Relaxed crystal structures

Mg3Au (P63/mmc), relaxed in r2SCAN:
{"group": "P6_3/mmc", "cell": {"a": 4.678, "c": 8.469}, "sites": [["Mg", "2b", 0, 0, 0.25], ["Mg", "4f", "1/3", "2/3", 0.577], ["Au", "2c", "1/3", "2/3", 0.25]]}

Mg4Ag3Tl (P4/mmm), relaxed in r2SCAN:
{"group": "P4/mmm", "cell": {"a": 3.334, "c": 14.052}, "sites": [["Mg", "2g", 0, 0, 0.1159], ["Mg", "2g", 0, 0, 0.3479], ["Ag", "1c", 0.5, 0.5, 0], ["Ag", "2h", 0.5, 0.5, 0.2306], ["Tl", "1d", 0.5, 0.5, 0.5]]}

BaMg5Ag2 (Immm), relaxed in r2SCAN:
{"group": "Immm", "cell": {"a": 4.481, "b": 8.406, "c": 10.916}, "sites": [["Ba", "2a", 0, 0, 0], ["Mg", "2d", 0.5, 0, 0.5], ["Mg", "8l", 0, 0.1848, 0.341], ["Ag", "4j", 0.5, 0, 0.2518]]}

Li3Mg4Ga (R-3m), relaxed in r2SCAN:
{"group": "R-3m", "cell": {"a": 4.727, "c": 23.57}, "sites": [["Li", "3a", 0, 0, 0], ["Li", "6c", 0, 0, 0.2492], ["Mg", "6c", 0, 0, 0.125], ["Mg", "6c", 0, 0, 0.3753], ["Ga", "3b", 0, 0, 0.5]]}

Mg3Ag2Cd3 (P-62m), relaxed in r2SCAN:
{"group": "P-62m", "cell": {"a": 7.427, "c": 3.357}, "sites": [["Mg", "3f", 0.4092, 0, 0], ["Ag", "2d", "1/3", "2/3", 0.5], ["Cd", "3g", 0.7681, 0, 0.5]]}

Mg2AuZn (P21/m), relaxed in r2SCAN:
{"group": "P2_1/m", "cell": {"a": 5.478, "b": 4.422, "c": 6.229, "beta": 107.02}, "sites": [["Mg", "2e", 0.1623, 0.25, 0.4168], ["Mg", "2e", 0.1967, 0.25, 0.9199], ["Au", "2e", 0.6346, 0.25, 0.2962], ["Zn", "2e", 0.6476, 0.25, 0.7701]]}

SrMg5Au2 (Immm), relaxed in r2SCAN:
{"group": "Immm", "cell": {"a": 4.334, "b": 8.305, "c": 10.53}, "sites": [["Sr", "2a", 0, 0, 0], ["Mg", "2d", 0.5, 0, 0.5], ["Mg", "8l", 0, 0.1851, 0.3385], ["Au", "4j", 0.5, 0, 0.2443]]}

LiMg6Cu (I4/mmm), relaxed in r2SCAN:
{"group": "I4/mmm", "cell": {"a": 4.666, "c": 14.343}, "sites": [["Li", "2a", 0, 0, 0], ["Mg", "4e", 0, 0, 0.2507], ["Mg", "8g", 0, 0.5, 0.1072], ["Cu", "2b", 0, 0, 0.5]]}

BaMg5Cu2 (Immm), relaxed in r2SCAN:
{"group": "Immm", "cell": {"a": 4.349, "b": 8.165, "c": 10.732}, "sites": [["Ba", "2a", 0, 0, 0], ["Mg", "2d", 0.5, 0, 0.5], ["Mg", "8l", 0, 0.1849, 0.3357], ["Cu", "4j", 0.5, 0, 0.2559]]}

SrMg5Cu2 (Immm), relaxed in r2SCAN:
{"group": "Immm", "cell": {"a": 4.307, "b": 8.139, "c": 10.331}, "sites": [["Sr", "2a", 0, 0, 0], ["Mg", "2d", 0.5, 0, 0.5], ["Mg", "8l", 0, 0.1857, 0.3376], ["Cu", "4j", 0.5, 0, 0.2476]]}

Li3Mg4In (R-3m), relaxed in r2SCAN:
{"group": "R-3m", "cell": {"a": 4.842, "c": 23.953}, "sites": [["Li", "3a", 0, 0, 0], ["Li", "6c", 0, 0, 0.2478], ["Mg", "6c", 0, 0, 0.1213], ["Mg", "6c", 0, 0, 0.3721], ["In", "3b", 0, 0, 0.5]]}

SrMg2Ag (Cmcm), relaxed in r2SCAN:
{"group": "Cmcm", "cell": {"a": 4.519, "b": 11.263, "c": 8.506}, "sites": [["Sr", "4c", 0, 0.0538, 0.25], ["Mg", "8f", 0, 0.3399, 0.0578], ["Ag", "4c", 0, 0.7708, 0.25]]}

BaMg2Cu (Cmcm), relaxed in r2SCAN:
{"group": "Cmcm", "cell": {"a": 4.446, "b": 11.94, "c": 8.373}, "sites": [["Ba", "4c", 0, 0.0443, 0.25], ["Mg", "8f", 0, 0.3235, 0.0629], ["Cu", "4c", 0, 0.77, 0.25]]}

LiMg (Pm-3m), relaxed in r2SCAN:
{"group": "Pm-3m", "cell": {"a": 3.435}, "sites": [["Li", "1a", 0, 0, 0], ["Mg", "1b", 0.5, 0.5, 0.5]]}
